Relaxed structures from a DFT study of an adlayer of CH on Si-terminated C49-TiSi2(021) (axes a < c < b)

They can include metastable forms and reference structures, such as a clean host or a free molecule. Learned potentials proposed many of the starting structures, and made any amorphous part.

A slab (C15H15Si60Ti30), relaxed in rev-vdW-DF2 with the first 50 atoms held:
120
Lattice="11.7086 0 0 -1.6479 11.592 0 0 0 25" pbc="T T F"
Si 1.822 2.099 6
Si 10.859 4.418 6
Si 8.188 6.736 6
Si 5.517 9.055 6
Si 2.845 11.373 6
Si 8.806 2.053 6.371
Si 6.135 4.371 6.371
Si 3.464 6.689 6.371
Si 0.793 9.008 6.371
Si 9.83 11.326 6.371
Ti 7.108 0.096 7.026
Ti 4.437 2.414 7.026
Ti 1.766 4.732 7.026
Ti -0.906 7.051 7.026
Ti 8.132 9.369 7.026
Ti 11.299 2.226 7.299
Ti 8.627 4.544 7.299
Ti 5.956 6.863 7.299
Ti 3.285 9.181 7.299
Ti 0.614 11.499 7.299
Si 9.6 0.269 7.954
Si 6.929 2.587 7.954
Si 4.258 4.906 7.954
Si 1.586 7.224 7.954
Si -1.085 9.543 7.954
Si 4.876 0.222 8.325
Si 2.205 2.541 8.325
Si -0.466 4.859 8.325
Si 8.571 7.177 8.325
Si 5.9 9.496 8.325
Si 0.732 0.844 9.162
Si 9.77 3.162 9.162
Si 7.098 5.481 9.162
Si 4.427 7.799 9.162
Si 1.756 10.117 9.162
Si 7.717 0.797 9.533
Si 5.045 3.115 9.533
Si 2.374 5.434 9.533
Si -0.297 7.752 9.533
Si 8.74 10.07 9.533
Ti 3.347 1.158 10.188
Ti 0.676 3.477 10.188
Ti 9.713 5.795 10.188
Ti 7.042 8.114 10.188
Ti 4.371 10.432 10.188
Ti 10.209 0.97 10.46
Ti 7.538 3.289 10.46
Ti 4.866 5.607 10.46
Ti 2.195 7.926 10.46
Ti -0.476 10.244 10.46
Si 5.881 1.324 11.098
Si 3.147 3.644 11.129
Si 6.866 10.611 11.113
Si 0.527 6.018 11.152
Si 9.58 8.296 11.203
Si 1.115 1.292 11.546
Si 10.172 3.623 11.517
Si 7.463 5.93 11.469
Si 4.866 8.226 11.452
Si 2.137 10.572 11.552
Si 8.679 1.978 12.345
Si 6.022 4.26 12.429
Si 3.439 6.576 12.416
Si 9.713 11.181 12.377
Si 4.039 1.824 12.523
Si 4.964 11.119 12.544
Si 1.164 4.095 12.632
Si 0.856 8.889 12.579
Si 7.614 8.859 12.615
Si 10.319 6.509 12.688
Ti 8.581 4.649 13.327
Ti 3.48 9.161 13.266
Ti 5.983 6.936 13.357
Ti 6.459 2.016 13.547
Ti 11.175 2.13 13.472
Ti 0.561 11.547 13.549
Ti 3.683 4.337 13.607
Ti 7.403 11.396 13.636
Ti 1.292 6.521 13.748
Ti 10.234 9.078 13.854
C 3.486 2.058 14.246
Si 1.772 2.709 14.549
Si 8.708 2.376 14.798
Si -0.211 4.761 14.812
Si 4.681 11.171 14.847
Si 9.757 11.419 14.75
C 9.96 3.755 14.914
C 7.474 5.838 14.86
Si 9.234 6.721 14.909
C 5.094 8.029 14.881
Si 6.934 8.863 14.919
C 9.892 0.972 15.149
C 0.958 1.127 15.106
H 4.079 1.735 15.117
Si 6.358 4.337 15.075
C 0.094 9.861 15.126
C 2.996 10.395 15.07
H 2.325 11.283 15.086
Si 3.943 6.552 15.177
C 1.572 4.399 15.299
Si 1.757 9.042 15.258
C -0.712 6.44 15.418
C 8.664 8.391 15.425
C 6.33 10.525 15.399
C 7.058 2.707 15.598
C 4.659 4.894 15.599
C 2.307 7.325 15.648
H 4.759 8.6 15.758
H 7.252 6.225 15.874
H 9.83 3.854 16.02
H -0.136 10.364 16.086
H 10.128 1.129 16.218
H 1.039 1.188 16.213
H 4.167 4.254 16.348
H 1.927 4.685 16.301
H -0.323 6.872 16.349
H 1.777 6.79 16.447
H 9.055 8.713 16.403
H 6.711 10.899 16.358
H 6.724 2.155 16.487

A slab (C16H16Si60Ti30), relaxed in rev-vdW-DF2 with the first 50 atoms held:
122
Lattice="11.7086 0 0 -1.6479 11.592 0 0 0 25" pbc="T T F"
Si 1.822 2.099 6
Si 10.859 4.418 6
Si 8.188 6.736 6
Si 5.517 9.055 6
Si 2.845 11.373 6
Si 8.806 2.053 6.371
Si 6.135 4.371 6.371
Si 3.464 6.689 6.371
Si 0.793 9.008 6.371
Si 9.83 11.326 6.371
Ti 7.108 0.096 7.026
Ti 4.437 2.414 7.026
Ti 1.766 4.732 7.026
Ti -0.906 7.051 7.026
Ti 8.132 9.369 7.026
Ti 11.299 2.226 7.299
Ti 8.627 4.544 7.299
Ti 5.956 6.863 7.299
Ti 3.285 9.181 7.299
Ti 0.614 11.499 7.299
Si 9.6 0.269 7.954
Si 6.929 2.587 7.954
Si 4.258 4.906 7.954
Si 1.586 7.224 7.954
Si -1.085 9.543 7.954
Si 4.876 0.222 8.325
Si 2.205 2.541 8.325
Si -0.466 4.859 8.325
Si 8.571 7.177 8.325
Si 5.9 9.496 8.325
Si 0.732 0.844 9.162
Si 9.77 3.162 9.162
Si 7.098 5.481 9.162
Si 4.427 7.799 9.162
Si 1.756 10.117 9.162
Si 7.717 0.797 9.533
Si 5.045 3.115 9.533
Si 2.374 5.434 9.533
Si -0.297 7.752 9.533
Si 8.74 10.07 9.533
Ti 3.347 1.158 10.188
Ti 0.676 3.477 10.188
Ti 9.713 5.795 10.188
Ti 7.042 8.114 10.188
Ti 4.371 10.432 10.188
Ti 10.209 0.97 10.46
Ti 7.538 3.289 10.46
Ti 4.866 5.607 10.46
Ti 2.195 7.926 10.46
Ti -0.476 10.244 10.46
Si 5.824 1.347 11.129
Si 3.194 3.664 11.108
Si 0.516 5.973 11.065
Si 9.584 8.248 11.122
Si 6.869 10.627 11.115
Si 1.129 1.219 11.442
Si 10.134 3.715 11.505
Si 4.84 8.213 11.492
Si 2.166 10.591 11.467
Si 7.535 5.986 11.598
Si 8.625 2.059 12.372
Si 3.365 6.537 12.384
Si 0.817 8.909 12.417
Si 1.301 4.205 12.524
Si 6.074 4.378 12.45
Si 10.37 6.398 12.603
Si 7.503 8.726 12.642
Si 3.786 1.85 12.656
Si 9.88 11.186 12.695
Si 5.048 11.136 12.811
Ti 11.322 2.31 13.119
Ti 3.336 9.21 13.301
Ti 0.669 11.441 13.361
Ti 1.134 6.662 13.495
Ti 9.193 0.033 13.57
Ti 6.234 2.21 13.589
Ti 8.611 4.442 13.582
Ti 5.834 6.898 13.599
Ti 10.402 8.786 13.64
C 8.682 9.848 13.583
Ti 3.752 4.237 13.73
Si 4.782 0.149 14.058
C 8.38 2.164 14.345
Si 1.904 2.234 14.436
C 9.798 6.704 14.365
C 5.971 10.88 14.596
Si 6.115 9.086 14.705
H 8.747 9.609 14.672
Si 0.623 4.435 14.79
Si 3.409 6.864 14.84
C 10.752 3.465 14.94
C 4.392 8.42 14.92
C 2.262 10.372 14.923
H 7.47 1.912 14.99
Si 6.22 4.48 15.04
H 10.562 6.304 15.063
Si 1.096 8.917 15.075
C 5.239 2.915 15.162
H 9.935 4.17 15.24
C 4.77 5.654 15.229
Si 8.171 6.601 15.203
Si 9.943 1.862 15.334
C 2.309 3.802 15.315
C 1.889 0.711 15.429
Si -1.138 11.13 15.439
H 5.358 11.345 15.386
C 1.725 7.225 15.564
C 10.47 0.157 15.697
C 7.86 4.883 15.712
C 7.027 7.868 15.7
C -0.604 9.367 15.698
H 4.351 8.566 16.023
H 2.449 10.578 15.998
H 4.691 2.761 16.096
H 2.644 0.607 16.219
H 4.814 5.723 16.338
H 2.606 3.786 16.373
H -1.044 8.683 16.441
H 8.212 11.159 16.398
H 8.304 4.317 16.543
H 1.35 6.713 16.46
H 6.442 7.503 16.558

A slab (C16H16Si60Ti30), relaxed in rev-vdW-DF2 with the first 50 atoms held:
122
Lattice="11.7086 0 0 -1.6479 11.592 0 0 0 25" pbc="T T F"
Si 1.822 2.099 6
Si 10.859 4.418 6
Si 8.188 6.736 6
Si 5.517 9.055 6
Si 2.845 11.373 6
Si 8.806 2.053 6.371
Si 6.135 4.371 6.371
Si 3.464 6.689 6.371
Si 0.793 9.008 6.371
Si 9.83 11.326 6.371
Ti 7.108 0.096 7.026
Ti 4.437 2.414 7.026
Ti 1.766 4.732 7.026
Ti -0.906 7.051 7.026
Ti 8.132 9.369 7.026
Ti 11.299 2.226 7.299
Ti 8.627 4.544 7.299
Ti 5.956 6.863 7.299
Ti 3.285 9.181 7.299
Ti 0.614 11.499 7.299
Si 9.6 0.269 7.954
Si 6.929 2.587 7.954
Si 4.258 4.906 7.954
Si 1.586 7.224 7.954
Si -1.085 9.543 7.954
Si 4.876 0.222 8.325
Si 2.205 2.541 8.325
Si -0.466 4.859 8.325
Si 8.571 7.177 8.325
Si 5.9 9.496 8.325
Si 0.732 0.844 9.162
Si 9.77 3.162 9.162
Si 7.098 5.481 9.162
Si 4.427 7.799 9.162
Si 1.756 10.117 9.162
Si 7.717 0.797 9.533
Si 5.045 3.115 9.533
Si 2.374 5.434 9.533
Si -0.297 7.752 9.533
Si 8.74 10.07 9.533
Ti 3.347 1.158 10.188
Ti 0.676 3.477 10.188
Ti 9.713 5.795 10.188
Ti 7.042 8.114 10.188
Ti 4.371 10.432 10.188
Ti 10.209 0.97 10.46
Ti 7.538 3.289 10.46
Ti 4.866 5.607 10.46
Ti 2.195 7.926 10.46
Ti -0.476 10.244 10.46
Si 5.837 1.352 11.096
Si 3.182 3.702 11.093
Si 0.507 5.977 11.079
Si 9.524 8.267 11.132
Si 6.894 10.597 11.153
Si 1.145 1.278 11.437
Si 10.13 3.659 11.532
Si 4.822 8.252 11.526
Si 2.197 10.576 11.514
Si 7.542 5.95 11.563
Si 9.803 11.234 12.348
Si 8.681 1.945 12.445
Si 6.066 4.343 12.385
Si 0.772 8.917 12.418
Si 3.38 6.656 12.481
Si 3.814 1.869 12.601
Si 1.267 4.19 12.556
Si 10.35 6.44 12.619
Si 7.558 8.68 12.694
Si 5.041 11.184 12.712
Ti 11.382 2.22 13.216
Ti 0.575 11.493 13.306
Ti 5.871 6.784 13.431
Ti 1.141 6.667 13.523
Ti 10.186 8.952 13.537
Ti 3.415 9.308 13.487
Ti 6.214 2.208 13.556
Ti 8.579 4.41 13.562
Ti 3.767 4.317 13.669
Ti 7.651 11.346 13.661
Si 4.699 0.228 14.075
Si 2.052 2.391 14.199
C 8.347 9.47 14.17
C 8.289 2.159 14.349
C 9.722 6.735 14.341
C 5.683 10.62 14.411
Si 0.57 4.423 14.836
C 1.071 1.034 14.935
C 1.956 10.613 14.926
H 7.402 1.883 15.006
Si 6.149 4.564 14.967
Si 5.642 8.903 15.035
Si 0.892 9.046 14.98
C 5.142 3.037 15.062
C 10.708 3.47 15.061
C 4.66 5.816 15.113
H 10.489 6.409 15.068
Si 8.053 6.572 15.09
Si 3.311 7.117 15.086
Si 9.883 1.839 15.246
H 8.11 9.117 15.185
Si 10.102 11.123 15.194
H 5.239 11.291 15.172
C 2.285 3.821 15.299
H 9.879 4.193 15.259
C 1.426 7.279 15.504
C -0.794 9.511 15.582
C 7.798 4.859 15.662
C 6.784 7.679 15.698
C 3.968 8.677 15.671
C 10.126 0.125 15.805
H 1.253 1.342 15.988
H 4.647 2.808 16.011
H 2.018 10.861 16.004
H 4.81 5.727 16.218
H 2.641 3.782 16.335
H 10.409 8.831 16.286
H 3.471 9.302 16.414
H 8.202 4.329 16.534
H 1.08 6.939 16.492
H 6.27 7.162 16.52
H 7.904 11.196 16.581

A slab (C16H16Si60Ti30), relaxed in rev-vdW-DF2 with the first 50 atoms held:
122
Lattice="11.7086 0 0 -1.6479 11.592 0 0 0 25" pbc="T T F"
Si 1.822 2.099 6
Si 10.859 4.418 6
Si 8.188 6.736 6
Si 5.517 9.055 6
Si 2.845 11.373 6
Si 8.806 2.053 6.371
Si 6.135 4.371 6.371
Si 3.464 6.689 6.371
Si 0.793 9.008 6.371
Si 9.83 11.326 6.371
Ti 7.108 0.096 7.026
Ti 4.437 2.414 7.026
Ti 1.766 4.732 7.026
Ti -0.906 7.051 7.026
Ti 8.132 9.369 7.026
Ti 11.299 2.226 7.299
Ti 8.627 4.544 7.299
Ti 5.956 6.863 7.299
Ti 3.285 9.181 7.299
Ti 0.614 11.499 7.299
Si 9.6 0.269 7.954
Si 6.929 2.587 7.954
Si 4.258 4.906 7.954
Si 1.586 7.224 7.954
Si -1.085 9.543 7.954
Si 4.876 0.222 8.325
Si 2.205 2.541 8.325
Si -0.466 4.859 8.325
Si 8.571 7.177 8.325
Si 5.9 9.496 8.325
Si 0.732 0.844 9.162
Si 9.77 3.162 9.162
Si 7.098 5.481 9.162
Si 4.427 7.799 9.162
Si 1.756 10.117 9.162
Si 7.717 0.797 9.533
Si 5.045 3.115 9.533
Si 2.374 5.434 9.533
Si -0.297 7.752 9.533
Si 8.74 10.07 9.533
Ti 3.347 1.158 10.188
Ti 0.676 3.477 10.188
Ti 9.713 5.795 10.188
Ti 7.042 8.114 10.188
Ti 4.371 10.432 10.188
Ti 10.209 0.97 10.46
Ti 7.538 3.289 10.46
Ti 4.866 5.607 10.46
Ti 2.195 7.926 10.46
Ti -0.476 10.244 10.46
Si 5.814 1.356 11.123
Si 3.188 3.671 11.111
Si 0.515 5.968 11.069
Si 9.582 8.247 11.117
Si 6.865 10.624 11.104
Si 1.127 1.25 11.468
Si 10.168 3.677 11.532
Si 4.846 8.216 11.487
Si 2.179 10.595 11.457
Si 7.531 5.988 11.59
Si 8.609 2.067 12.348
Si 6.062 4.383 12.44
Si 3.368 6.537 12.373
Si 0.822 8.929 12.403
Si 1.28 4.185 12.529
Si 10.366 6.424 12.615
Si 7.502 8.73 12.641
Si 9.873 11.135 12.581
Si 3.794 1.878 12.656
Si 5.044 11.158 12.796
Ti 11.292 2.192 13.283
Ti 3.347 9.206 13.292
Ti 0.703 11.469 13.317
Ti 9.17 0.043 13.483
Ti 1.14 6.693 13.466
C 8.681 9.884 13.545
Ti 6.247 2.223 13.576
Ti 8.601 4.462 13.557
Ti 5.836 6.916 13.59
Ti 10.418 8.828 13.631
Ti 3.741 4.249 13.729
Si 4.781 0.156 14.048
C 8.447 2.216 14.303
C 9.803 6.794 14.377
Si 1.912 2.24 14.509
H 8.766 9.69 14.643
C 5.975 10.888 14.567
Si 6.104 9.1 14.7
Si 0.688 4.542 14.794
Si 3.4 6.868 14.825
H 7.542 1.928 14.938
C 10.775 3.665 14.934
C 4.388 8.422 14.921
C 2.321 10.331 14.909
Si 6.209 4.483 15.034
C 10.755 0.577 15.124
H 10.023 4.474 15.094
H 10.56 6.41 15.091
Si 1.097 8.923 15.064
C 5.27 2.895 15.169
C 4.773 5.669 15.215
Si 8.159 6.647 15.177
C 2.315 3.836 15.346
Si -0.973 11.209 15.348
H 5.408 11.391 15.368
H 8.255 11.466 15.365
C 2.074 0.727 15.487
Si 9.913 2.176 15.546
C 1.715 7.229 15.564
C 7.852 4.922 15.67
C 7.024 7.906 15.712
C -0.605 9.413 15.679
H 4.351 8.553 16.025
H 2.54 10.519 15.981
H 4.703 2.747 16.093
H 2.868 0.57 16.22
H 4.823 5.755 16.323
H 2.63 3.821 16.398
H 8.321 4.356 16.487
H 1.37 6.725 16.477
H -1.049 8.781 16.462
H 6.443 7.539 16.573

A slab (C16H16Si60Ti30), relaxed in rev-vdW-DF2 with the first 50 atoms held:
122
Lattice="11.7086 0 0 -1.6479 11.592 0 0 0 25" pbc="T T F"
Si 1.822 2.099 6
Si 10.859 4.418 6
Si 8.188 6.736 6
Si 5.517 9.055 6
Si 2.845 11.373 6
Si 8.806 2.053 6.371
Si 6.135 4.371 6.371
Si 3.464 6.689 6.371
Si 0.793 9.008 6.371
Si 9.83 11.326 6.371
Ti 7.108 0.096 7.026
Ti 4.437 2.414 7.026
Ti 1.766 4.732 7.026
Ti -0.906 7.051 7.026
Ti 8.132 9.369 7.026
Ti 11.299 2.226 7.299
Ti 8.627 4.544 7.299
Ti 5.956 6.863 7.299
Ti 3.285 9.181 7.299
Ti 0.614 11.499 7.299
Si 9.6 0.269 7.954
Si 6.929 2.587 7.954
Si 4.258 4.906 7.954
Si 1.586 7.224 7.954
Si -1.085 9.543 7.954
Si 4.876 0.222 8.325
Si 2.205 2.541 8.325
Si -0.466 4.859 8.325
Si 8.571 7.177 8.325
Si 5.9 9.496 8.325
Si 0.732 0.844 9.162
Si 9.77 3.162 9.162
Si 7.098 5.481 9.162
Si 4.427 7.799 9.162
Si 1.756 10.117 9.162
Si 7.717 0.797 9.533
Si 5.045 3.115 9.533
Si 2.374 5.434 9.533
Si -0.297 7.752 9.533
Si 8.74 10.07 9.533
Ti 3.347 1.158 10.188
Ti 0.676 3.477 10.188
Ti 9.713 5.795 10.188
Ti 7.042 8.114 10.188
Ti 4.371 10.432 10.188
Ti 10.209 0.97 10.46
Ti 7.538 3.289 10.46
Ti 4.866 5.607 10.46
Ti 2.195 7.926 10.46
Ti -0.476 10.244 10.46
Si 5.825 1.347 11.129
Si 3.195 3.664 11.107
Si 0.516 5.973 11.064
Si 9.584 8.247 11.121
Si 6.868 10.627 11.114
Si 1.129 1.22 11.442
Si 10.133 3.716 11.504
Si 4.84 8.214 11.492
Si 2.166 10.591 11.467
Si 7.535 5.987 11.598
Si 8.626 2.062 12.377
Si 3.366 6.537 12.385
Si 0.817 8.91 12.418
Si 1.302 4.207 12.524
Si 6.074 4.379 12.45
Si 10.371 6.396 12.603
Si 7.501 8.726 12.64
Si 3.787 1.85 12.655
Si 9.881 11.186 12.694
Si 5.048 11.138 12.81
Ti 11.32 2.311 13.115
Ti 3.336 9.212 13.302
Ti 0.669 11.441 13.362
Ti 1.135 6.662 13.495
Ti 9.193 0.031 13.567
Ti 6.233 2.212 13.591
Ti 8.611 4.443 13.582
Ti 5.834 6.897 13.6
Ti 10.401 8.786 13.639
C 8.682 9.848 13.58
Ti 3.752 4.238 13.73
Si 4.783 0.151 14.061
C 8.371 2.164 14.35
Si 1.908 2.24 14.428
C 9.797 6.702 14.363
C 5.969 10.88 14.592
Si 6.116 9.086 14.705
H 8.745 9.612 14.67
Si 0.619 4.432 14.79
Si 3.409 6.865 14.841
C 10.747 3.465 14.937
C 4.391 8.422 14.922
C 2.258 10.376 14.922
H 7.464 1.909 14.996
Si 6.222 4.482 15.04
H 10.562 6.306 15.063
Si 1.095 8.917 15.074
C 5.234 2.922 15.159
H 9.927 4.162 15.247
C 4.771 5.656 15.23
Si 8.171 6.6 15.2
Si 9.944 1.852 15.318
C 2.308 3.805 15.316
C 1.881 0.717 15.423
Si -1.143 11.133 15.438
H 5.355 11.34 15.384
C 1.724 7.226 15.565
C 10.464 0.152 15.707
C 7.861 4.883 15.714
C 7.03 7.87 15.699
C -0.605 9.37 15.696
H 4.35 8.567 16.024
H 2.443 10.582 15.997
H 4.69 2.766 16.095
H 2.634 0.617 16.216
H 4.813 5.723 16.34
H 2.602 3.787 16.374
H -1.049 8.684 16.434
H 8.21 11.157 16.413
H 8.305 4.321 16.547
H 1.35 6.712 16.46
H 6.447 7.505 16.56
